Relaxed structures from a DFT study of these cases:
- the reaction Hf(OtBu)4 → Hf(OtBu)3* + OtBu* (Hf(OtBu)4 = tetrakis(tert-butoxo)hafnium) on amorphous HfO2 with 6.7 OH per nm²
- the reaction O-H* + Hf(OtBu)4 → O-Hf(OtBu)3* + tBuOH (Hf(OtBu)4 = tetrakis(tert-butoxo)hafnium) on amorphous HfO2 with 6.7 OH per nm²
- tetrakis(tert-butoxo)hafnium adsorbed on amorphous HfO2 with 6.7 OH per nm²

They can include metastable forms and reference structures, such as a clean host or a free molecule. Learned potentials proposed many of the starting structures, and made any amorphous part.

A slab (C16H64Hf57O130), relaxed in r2SCAN+rVV10 with the first 98 atoms held:
267
Lattice="15.2472 0 0 -0.319 15.6743 0 0 0 35" pbc="T T F"
H 7.604 2.005 6
H -0.179 9.842 6
O 8.225 2.324 6.655
O 0.442 10.161 6.655
H 1.45 0.731 7.021
H 4.524 0.804 7.006
H 8.914 8.568 7.021
H 11.988 8.641 7.006
O 8.821 7.727 7.479
O 1.038 15.564 7.479
O 3.826 1.022 7.627
O 11.291 8.86 7.627
H 10.919 1.131 7.691
H 3.136 8.968 7.691
O 7.547 5.319 7.87
O -0.236 13.156 7.87
O 5.129 7.232 8.066
O 12.593 15.069 8.066
Hf 7.816 3.453 8.209
H 10.625 4.383 8.22
Hf 0.032 11.29 8.209
H 2.842 12.22 8.22
O 5.897 3.012 8.3
O 10.089 3.586 8.312
O 13.361 10.85 8.3
O 2.306 11.423 8.312
O 10.721 0.922 8.61
Hf 7.031 7.106 8.558
O 2.938 8.759 8.61
Hf 14.495 14.944 8.558
O 2.511 3.734 8.75
O 9.975 11.571 8.75
O 11.856 6.194 8.916
Hf 10.344 7.409 8.914
O 4.073 14.031 8.916
Hf 2.561 15.247 8.914
Hf 4.123 2.649 8.981
H 1.353 7.215 8.958
Hf 11.587 10.486 8.981
H 8.817 15.052 8.958
O 14.827 1.235 9.287
O 7.044 9.072 9.287
O 0.89 6.638 9.578
O 8.354 14.475 9.578
O 14.596 4.25 9.751
Hf 4.214 7.455 9.782
O 6.813 12.088 9.751
Hf 11.678 15.292 9.782
O 8.764 6.704 9.932
O 0.981 14.541 9.932
Hf 10.463 2.474 10.042
Hf 2.68 10.312 10.042
O 3.262 1.059 10.13
O 8.433 2.797 10.117
Hf 1.417 4.688 10.109
O 10.726 8.896 10.13
O 0.65 10.634 10.117
Hf 8.881 12.526 10.109
Hf 13.088 5.505 10.356
O 3.423 5.713 10.39
O 6.07 6.754 10.431
Hf 5.305 13.342 10.356
O 10.887 13.55 10.39
O 13.534 14.591 10.431
O 11.571 4.074 10.567
O 3.788 11.911 10.567
O 12.37 1.489 10.836
Hf 14.381 2.308 10.78
O 4.586 9.326 10.836
Hf 6.598 10.145 10.78
O 4.514 3.097 10.872
O 11.978 10.934 10.872
O 10.217 0.44 10.973
O 13.995 7.212 10.951
O 2.434 8.277 10.973
O 6.212 15.049 10.951
O 1.076 2.909 11.216
O 8.54 10.746 11.216
O 6.831 4.718 11.661
Hf 7.788 6.702 11.7
Hf 0.68 7.495 11.69
O 14.295 12.555 11.661
Hf 0.005 14.54 11.7
Hf 8.144 15.332 11.69
Hf 4.758 4.939 11.828
Hf 12.222 12.776 11.828
Hf 2.804 2.056 11.92
Hf 10.268 9.893 11.92
O 0.854 5.526 11.956
O 8.318 13.363 11.956
O 11.955 6.266 12.061
O 4.172 14.104 12.061
O 10.081 2.694 12.168
Hf 8.046 3.218 12.179
O 13.575 4.257 12.203
O 2.298 10.531 12.168
Hf 0.263 11.055 12.179
O 5.792 12.094 12.203
O 14.659 0.86 12.2
O 1.791 0.324 12.318
O 7.296 1.344 12.329
O 9.201 8.183 12.331
O 6.807 8.728 12.258
O 14.748 9.182 12.329
O 9.17 5.191 12.545
O 1.417 13.018 12.541
O 3.048 4.09 12.593
Hf 11.372 4.329 12.644
O 10.499 11.937 12.55
Hf 3.528 12.225 12.632
Hf 3.591 8.731 12.744
Hf 11.283 0.84 12.771
O 4.583 6.869 12.795
Hf 13.136 7.784 12.784
Hf 5.35 15.636 12.76
O 12.07 14.783 12.948
O 11.714 9.118 13.146
O 4.243 1.281 13.153
O 1.851 7.916 13.471
O 4.35 10.463 13.493
O 9.716 0.008 13.61
O 12.07 2.483 13.648
Hf 14.994 4.753 13.592
O 14.581 6.745 13.599
Hf 7.171 12.587 13.602
O 6.79 14.596 13.565
O 7.33 6.678 13.722
O 14.82 14.48 13.72
Hf 0.607 0.932 13.927
O 5.153 4.577 13.922
O 12.633 12.356 13.871
Hf 8.019 8.785 13.974
O 2.199 2.287 14.218
O 14.963 2.787 14.18
O 9.642 10.108 14.174
O 7.134 10.616 14.245
O 0.109 11.417 14.247
O 7.892 3.577 14.259
O 10.692 4.837 14.481
Hf 10.546 12.037 14.532
O 2.904 12.633 14.526
Hf 3.092 4.228 14.579
Hf 8.729 5.531 14.72
Hf 0.96 13.351 14.739
O 1.398 5.288 14.79
Hf 5.468 6.705 14.756
O 4.031 8.389 14.841
O 8.841 13.058 14.775
H 7.236 15.09 14.844
H 15.011 7.143 14.934
Hf 12.962 14.536 14.874
O 5.941 1.431 15.024
O 13.464 9.246 15.016
O 1.678 15.432 15.044
Hf 3.673 1.04 15.145
O 13.449 4.524 15.11
O 12.26 7.103 15.121
O 9.432 7.612 15.055
Hf 11.12 8.862 15.116
Hf 5.348 10.171 15.147
O 5.613 12.364 15.061
O 4.471 14.942 15.238
O 14.326 0.592 15.26
Hf 13.277 2.361 15.253
Hf 13.642 11.266 15.344
Hf 6.185 3.449 15.386
Hf 2.201 7.304 15.381
O 6.464 8.435 15.395
O 3.736 5.957 15.63
O 11.253 13.659 15.582
O 11.906 0.496 15.725
O 4.104 3.049 15.829
O 11.567 10.824 15.765
O 7.518 15.265 15.808
H 10.665 3.008 15.937
O 6.818 5.395 15.856
O 0.127 7.385 15.861
O 14.282 13.215 15.871
Hf 9.58 14.833 15.856
Hf 11.89 5.365 16.008
Hf 4.086 13.145 16.06
O 11.496 3.153 16.411
H 0.725 3.303 16.426
H 8.508 11.2 16.502
O 9.783 5.423 16.667
O 4.213 10.988 16.706
O 1.988 13.192 16.702
Hf 6.247 0.356 16.792
Hf 13.761 8.215 16.795
H 7.163 12.292 16.836
O 2.315 8.537 16.953
H 3.485 10.409 17.001
H 0.779 0.956 17.079
O 9.853 0.793 17.24
O 4.173 0.875 17.235
O 6.634 2.477 17.196
O 11.659 8.636 17.198
O 14.082 10.329 17.185
H 9.406 5.995 17.342
C 7.943 11.688 17.297
O 13.626 2.375 17.356
C 0.464 3.582 17.449
H -0.076 4.531 17.409
H 1.615 13.702 17.427
H 1.552 8.607 17.546
O 9.242 13.746 17.501
H 4.104 1.772 17.587
O 13.011 6.267 17.564
H 11.539 9.497 17.618
O 5.159 14.123 17.608
H 9.041 0.78 17.802
Hf 11.761 1.392 17.82
H 10.723 11.606 17.757
H 7.482 10.905 17.909
H 7.12 2.697 17.995
H 1.393 3.724 18.008
H 14.522 10.551 18.009
C 0.381 1.166 18.073
C 14.873 2.49 18.101
C 8.835 12.567 18.176
H 14.964 0.347 18.343
H 12.391 13.133 18.336
O 7.431 0.383 18.457
H 8.953 3.753 18.516
H 12.934 6.211 18.519
O 14.853 8.294 18.495
C 10.048 11.733 18.604
H 5.212 13.999 18.557
H 14.038 13.643 18.69
H 1.218 1.2 18.775
H 7.444 15.207 18.764
O 12.312 15.659 18.802
H -0.102 7.491 18.931
H 9.714 10.747 18.941
H 10.984 5.075 19.082
H 7.047 13.337 19.118
C 13.063 13.438 19.138
O 11.095 2.448 19.286
H 10.597 12.199 19.418
C 8.022 12.95 19.419
C 14.507 2.902 19.52
C 8.911 3.379 19.543
H 13.988 3.863 19.498
H 8.457 2.384 19.553
H 10.439 14.261 19.729
H 13.167 12.614 19.85
C 12.527 14.695 19.818
H 13.85 2.168 19.984
H 7.843 12.074 20.048
H 8.538 13.699 20.02
H 0.159 3.004 20.131
C 10.33 3.298 20.106
H 8.291 4.054 20.139
C 10.975 4.683 20.102
H 14.5 15.419 20.398
H 12 4.621 20.474
C 11.181 14.472 20.496
H 10.417 5.38 20.732
C 13.529 15.211 20.848
H 10.885 15.383 21.021
H 11.212 13.649 21.215
H 13.475 0.449 21.318
H 9.851 1.731 21.509
C 10.317 2.718 21.517
H 13.669 14.461 21.63
H 11.339 2.617 21.889
H 9.757 3.359 22.202

A slab (C16H64Hf57O130), relaxed in r2SCAN+rVV10 with the first 98 atoms held:
267
Lattice="15.2472 0 0 -0.319 15.6743 0 0 0 35" pbc="T T F"
H 7.604 2.005 6
H -0.179 9.842 6
O 8.225 2.324 6.655
O 0.442 10.161 6.655
H 1.45 0.731 7.021
H 4.524 0.803 7.005
H 8.914 8.568 7.021
H 11.988 8.641 7.005
O 8.821 7.727 7.479
O 1.038 15.564 7.479
O 3.826 1.022 7.627
O 11.291 8.86 7.627
H 10.919 1.131 7.691
H 3.136 8.968 7.691
O 7.547 5.319 7.869
O -0.236 13.156 7.869
O 5.129 7.232 8.066
O 12.593 15.069 8.066
Hf 7.816 3.453 8.209
H 10.625 4.383 8.22
Hf 0.033 11.29 8.209
H 2.842 12.22 8.22
O 5.897 3.012 8.3
O 10.089 3.586 8.311
O 13.361 10.85 8.3
O 2.306 11.423 8.311
O 10.721 0.922 8.61
Hf 7.031 7.106 8.559
O 2.938 8.759 8.61
Hf 14.495 14.944 8.559
O 2.511 3.734 8.75
O 9.975 11.571 8.75
O 11.856 6.194 8.916
Hf 10.344 7.409 8.914
O 4.073 14.031 8.916
Hf 2.561 15.247 8.914
Hf 4.123 2.649 8.981
H 1.353 7.215 8.958
Hf 11.587 10.486 8.981
H 8.817 15.052 8.958
O 14.827 1.235 9.287
O 7.044 9.072 9.287
O 0.89 6.638 9.578
O 8.354 14.475 9.578
O 14.596 4.25 9.751
Hf 4.214 7.455 9.782
O 6.813 12.087 9.751
Hf 11.678 15.292 9.782
O 8.764 6.704 9.932
O 0.981 14.541 9.932
Hf 10.463 2.474 10.042
Hf 2.68 10.312 10.042
O 3.262 1.059 10.13
O 8.433 2.797 10.117
Hf 1.417 4.688 10.109
O 10.726 8.896 10.13
O 0.65 10.634 10.117
Hf 8.881 12.526 10.109
Hf 13.088 5.505 10.356
O 3.423 5.713 10.389
O 6.07 6.754 10.431
Hf 5.305 13.342 10.356
O 10.887 13.55 10.389
O 13.534 14.591 10.431
O 11.571 4.074 10.567
O 3.788 11.911 10.567
O 12.37 1.489 10.836
Hf 14.381 2.308 10.78
O 4.587 9.326 10.836
Hf 6.598 10.145 10.78
O 4.514 3.097 10.872
O 11.978 10.934 10.872
O 10.217 0.44 10.973
O 13.995 7.212 10.951
O 2.434 8.277 10.973
O 6.212 15.049 10.951
O 1.076 2.909 11.216
O 8.54 10.746 11.216
O 6.831 4.718 11.661
Hf 7.788 6.702 11.7
Hf 0.68 7.495 11.69
O 14.295 12.555 11.661
Hf 0.005 14.54 11.7
Hf 8.144 15.332 11.69
Hf 4.758 4.939 11.828
Hf 12.222 12.776 11.828
Hf 2.804 2.056 11.92
Hf 10.268 9.893 11.92
O 0.854 5.526 11.956
O 8.318 13.363 11.956
O 11.955 6.266 12.061
O 4.172 14.104 12.061
O 10.081 2.694 12.168
Hf 8.046 3.218 12.179
O 13.575 4.257 12.203
O 2.298 10.531 12.168
Hf 0.263 11.055 12.179
O 5.792 12.095 12.203
O 1.741 0.344 12.337
O 14.603 0.886 12.259
O 7.283 1.345 12.328
O 9.202 8.186 12.343
O 6.815 8.732 12.271
O 14.742 9.187 12.324
O 9.174 5.181 12.548
O 3.044 4.081 12.592
Hf 11.337 4.379 12.629
O 10.51 11.914 12.59
Hf 3.521 12.233 12.632
O 1.412 13.026 12.551
Hf 3.592 8.733 12.746
Hf 11.33 0.867 12.79
O 4.587 6.871 12.787
Hf 13.144 7.805 12.763
O 12.049 14.715 12.799
Hf 5.357 15.644 12.765
O 4.204 1.241 13.151
O 11.677 9.076 13.162
O 9.62 0.033 13.529
O 12.106 2.609 13.527
O 1.849 7.915 13.468
O 4.348 10.472 13.5
Hf 14.952 4.735 13.614
O 14.546 6.735 13.604
Hf 7.181 12.564 13.598
O 6.751 14.555 13.584
O 7.348 6.663 13.729
O 14.813 14.496 13.727
O 5.146 4.572 13.901
O 12.625 12.407 13.902
Hf 0.567 0.933 13.98
Hf 8.044 8.764 14.001
O 2.177 2.279 14.225
O 0.123 11.409 14.241
O 14.924 2.766 14.263
O 7.92 3.551 14.259
O 9.651 10.109 14.251
O 7.15 10.603 14.261
O 10.746 4.936 14.471
O 2.927 12.665 14.534
Hf 3.078 4.218 14.575
Hf 10.546 12.055 14.567
Hf 8.76 5.511 14.743
Hf 5.474 6.691 14.746
Hf 12.931 14.525 14.748
O 1.385 5.27 14.803
O 4.035 8.381 14.834
O 8.862 13.137 14.76
Hf 0.958 13.35 14.758
O 11.796 0.53 14.91
O 5.947 1.391 14.948
H 15.007 7.156 14.926
H 7.174 14.926 14.888
O 13.434 9.22 14.998
Hf 3.65 1.021 15.139
O 13.397 4.507 15.053
O 9.456 7.56 15.085
Hf 5.353 10.153 15.147
O 5.661 12.346 15.124
O 1.656 15.427 15.07
Hf 13.138 2.309 15.161
Hf 11.152 8.855 15.171
Hf 6.192 3.431 15.349
O 4.468 14.935 15.263
O 14.254 0.578 15.385
O 12.262 7.1 15.354
Hf 2.197 7.294 15.376
O 6.468 8.418 15.399
Hf 13.667 11.251 15.358
Hf 9.618 15.096 15.528
O 3.736 5.944 15.615
O 11.209 13.775 15.597
O 4.114 3.023 15.802
O 6.804 5.361 15.839
O 0.135 7.402 15.844
O 11.618 10.857 15.771
O 7.506 15.147 15.835
O 14.283 13.204 15.857
H 9.676 2.126 16.149
Hf 11.885 5.263 16.096
Hf 4.115 13.126 16.082
O 9.682 1.276 16.602
Hf 6.255 0.378 16.72
O 9.797 5.07 16.674
O 4.203 10.958 16.701
O 2 13.163 16.712
O 12.132 3.166 16.766
Hf 13.736 8.157 16.802
H 8.74 12.283 16.936
O 2.322 8.521 16.953
H 3.474 10.374 16.984
O 6.679 2.456 17.116
H 10.521 12.161 17.146
O 4.2 0.882 17.233
O 14.141 10.294 17.159
O 11.685 8.74 17.257
H 9.412 4.537 17.387
H 11.739 2.631 17.503
H 1.549 8.578 17.536
H 1.594 13.615 17.456
H 4.147 1.785 17.57
O 13.021 6.236 17.62
H 11.635 9.626 17.633
C 9.566 12.268 17.649
O 5.173 14.137 17.655
H 13.934 1.4 17.843
H 7.412 2.694 17.758
O 9.529 14.756 17.77
H 14.631 10.469 17.966
H 7.034 5.01 18.293
H 9.443 11.389 18.287
O 7.419 0.398 18.479
H 13.282 5.948 18.495
O 14.864 8.257 18.488
C 9.558 13.511 18.526
O 8.725 2.98 18.65
H 4.864 14.249 18.557
H 13.06 15.586 18.611
H 8.57 5.794 18.662
H 7.422 13.284 18.743
H 11.695 13.578 18.712
C 13.733 0.926 18.805
Hf 9.539 1.073 18.75
H 13.291 3.627 18.791
H 7.091 15.18 18.844
O 11.449 1.656 18.913
H -0.108 7.493 18.998
C 7.766 5.19 19.082
H 14.681 0.867 19.345
C 8.302 13.392 19.385
C 10.826 13.523 19.37
C 12.698 1.706 19.609
C 8.273 3.885 19.693
H 6.258 3.119 19.769
C 13.135 3.165 19.767
H 7.283 5.784 19.862
H 10.236 4.687 20.025
H 8.359 12.5 20.012
H 10.905 12.618 19.979
H 8.198 14.248 20.044
H 10.832 14.384 20.037
H 14.072 3.216 20.325
H 12.375 3.727 20.313
C 7.116 3.225 20.435
O 9.295 0.605 20.642
C 9.46 4.179 20.601
H 7.404 2.236 20.775
H 12.319 0.029 20.922
C 12.553 1.09 20.993
H 9.878 3.258 21.008
H 6.812 3.828 21.295
H 9.168 4.829 21.43
H 11.754 1.584 21.544
H 6.978 14.552 21.547
H 6.81 0.576 21.601
H 13.485 1.197 21.553
H 9.394 13.906 21.86
C 8.936 0.262 21.98
C 7.145 15.504 22.051
C 9.501 14.794 22.482
H 10.549 15.091 22.487
H 8.481 2.295 22.623
C 9.137 1.471 22.897
H 10.169 1.821 22.857
H 6.851 15.378 23.095
H 9.216 14.529 23.502
H 8.918 1.189 23.929

A slab (H28Hf56O126), relaxed in r2SCAN+rVV10 with the first 98 atoms held:
210
Lattice="15.2472 0 0 -0.319 15.6743 0 0 0 35" pbc="T T F"
H 7.604 2.005 6
H -0.179 9.842 6
O 8.225 2.324 6.655
O 0.442 10.161 6.655
H 1.45 0.731 7.021
H 4.524 0.804 7.006
H 8.914 8.568 7.021
H 11.988 8.641 7.006
O 8.821 7.727 7.479
O 1.038 15.564 7.479
O 3.826 1.022 7.627
O 11.291 8.86 7.627
H 10.919 1.131 7.691
H 3.136 8.968 7.691
O 7.547 5.319 7.87
O -0.236 13.156 7.87
O 5.129 7.232 8.066
O 12.593 15.069 8.066
Hf 7.816 3.453 8.209
H 10.625 4.383 8.22
Hf 0.032 11.29 8.209
H 2.842 12.22 8.22
O 5.897 3.012 8.3
O 10.089 3.586 8.312
O 13.361 10.85 8.3
O 2.306 11.423 8.312
O 10.721 0.922 8.61
Hf 7.031 7.106 8.558
O 2.938 8.759 8.61
Hf 14.495 14.944 8.558
O 2.511 3.734 8.75
O 9.975 11.571 8.75
O 11.856 6.194 8.916
Hf 10.344 7.409 8.914
O 4.073 14.031 8.916
Hf 2.561 15.247 8.914
Hf 4.123 2.649 8.981
H 1.353 7.215 8.958
Hf 11.587 10.486 8.981
H 8.817 15.052 8.958
O 14.827 1.235 9.287
O 7.044 9.072 9.287
O 0.89 6.638 9.578
O 8.354 14.475 9.578
O 14.596 4.25 9.751
Hf 4.214 7.455 9.782
O 6.813 12.088 9.751
Hf 11.678 15.292 9.782
O 8.764 6.704 9.932
O 0.981 14.541 9.932
Hf 10.463 2.474 10.042
Hf 2.68 10.312 10.042
O 3.262 1.059 10.13
O 8.433 2.797 10.117
Hf 1.417 4.688 10.109
O 10.726 8.896 10.13
O 0.65 10.634 10.117
Hf 8.881 12.526 10.109
Hf 13.088 5.505 10.356
O 3.423 5.713 10.39
O 6.07 6.754 10.431
Hf 5.305 13.342 10.356
O 10.887 13.55 10.39
O 13.534 14.591 10.431
O 11.571 4.074 10.567
O 3.788 11.911 10.567
O 12.37 1.489 10.836
Hf 14.381 2.308 10.78
O 4.586 9.326 10.836
Hf 6.598 10.145 10.78
O 4.514 3.097 10.872
O 11.978 10.934 10.872
O 10.217 0.44 10.973
O 13.995 7.212 10.951
O 2.434 8.277 10.973
O 6.212 15.049 10.951
O 1.076 2.909 11.216
O 8.54 10.746 11.216
O 6.831 4.718 11.661
Hf 7.788 6.702 11.7
Hf 0.68 7.495 11.69
O 14.295 12.555 11.661
Hf 0.005 14.54 11.7
Hf 8.144 15.332 11.69
Hf 4.758 4.939 11.828
Hf 12.222 12.776 11.828
Hf 2.804 2.056 11.92
Hf 10.268 9.893 11.92
O 0.854 5.526 11.956
O 8.318 13.363 11.956
O 11.955 6.266 12.061
O 4.172 14.104 12.061
O 10.081 2.694 12.168
Hf 8.046 3.218 12.179
O 13.575 4.257 12.203
O 2.298 10.531 12.168
Hf 0.263 11.055 12.179
O 5.792 12.094 12.203
O 1.737 0.349 12.335
O 14.596 0.889 12.264
O 7.279 1.347 12.328
O 9.199 8.186 12.335
O 6.811 8.727 12.265
O 14.742 9.184 12.329
O 9.191 5.189 12.55
O 1.406 13.026 12.549
O 3.049 4.079 12.596
Hf 11.31 4.391 12.634
O 10.512 11.916 12.595
Hf 3.527 12.228 12.633
Hf 11.374 0.89 12.744
Hf 3.591 8.727 12.743
O 4.587 6.864 12.789
Hf 13.144 7.805 12.765
O 12.051 14.701 12.79
Hf 5.361 15.64 12.767
O 4.216 1.242 13.158
O 11.677 9.076 13.159
O 9.63 0.075 13.467
O 12.135 2.623 13.488
O 1.846 7.913 13.467
O 4.352 10.461 13.489
Hf 14.954 4.73 13.61
O 14.541 6.73 13.607
Hf 7.171 12.567 13.609
O 6.761 14.568 13.607
O 7.344 6.66 13.727
O 14.809 14.497 13.727
O 5.151 4.566 13.918
O 12.616 12.4 13.916
Hf 0.576 0.93 13.991
Hf 8.038 8.768 13.991
O 2.187 2.273 14.235
O 7.883 3.57 14.242
O 9.651 10.11 14.234
O 0.101 11.404 14.244
O 14.932 2.765 14.259
O 7.149 10.604 14.26
O 10.695 4.799 14.53
O 2.911 12.636 14.528
Hf 3.08 4.213 14.582
Hf 10.545 12.049 14.58
O 11.816 0.54 14.833
O 1.387 5.272 14.801
Hf 8.738 5.51 14.758
Hf 5.471 6.687 14.75
O 4.032 8.377 14.832
O 8.852 13.108 14.8
Hf 0.954 13.345 14.757
Hf 12.937 14.523 14.751
H 15.002 7.15 14.921
H 7.22 14.988 14.924
O 5.944 1.392 15.011
O 13.406 9.227 15.009
Hf 13.133 2.311 15.14
O 13.413 4.493 15.092
O 9.445 7.581 15.065
Hf 5.349 10.151 15.141
O 5.63 12.332 15.091
O 1.663 15.419 15.065
Hf 3.675 1.022 15.162
Hf 11.138 8.858 15.163
O 12.244 7.08 15.309
O 4.462 14.918 15.3
O 14.251 0.579 15.395
Hf 6.188 3.423 15.374
Hf 2.194 7.292 15.375
O 6.467 8.417 15.394
Hf 13.652 11.258 15.373
Hf 9.659 15.126 15.376
O 3.734 5.945 15.621
O 11.2 13.78 15.62
O 4.111 3.029 15.82
O 0.127 7.403 15.841
O 11.575 10.864 15.82
O 7.592 15.241 15.843
O 6.817 5.37 15.858
O 14.279 13.205 15.857
Hf 11.877 5.269 16.087
Hf 4.094 13.11 16.084
O 11.995 3.105 16.711
O 9.771 5.312 16.708
O 4.211 10.944 16.709
O 1.986 13.147 16.706
Hf 6.268 0.319 16.801
Hf 13.729 8.154 16.8
O 2.317 8.526 16.947
O 10.104 0.675 16.955
H 11.271 2.517 16.998
H 3.484 10.357 16.996
O 4.205 0.859 17.246
O 6.674 2.447 17.163
O 11.668 8.7 17.247
O 14.132 10.282 17.164
H 9.334 0.738 17.54
H 9.384 5.774 17.456
H 1.545 8.59 17.528
H 1.601 13.616 17.451
H 4.14 1.74 17.633
O 13.009 6.229 17.613
H 11.607 9.582 17.63
O 5.224 14.068 17.61
H 7.14 2.627 17.983
H 14.607 10.461 17.979
O 7.378 0.414 18.493
H 13.296 5.948 18.483
O 14.853 8.247 18.484
H 5.505 13.787 18.482
H -0.1 7.486 18.988
H 7.335 15.334 19.015
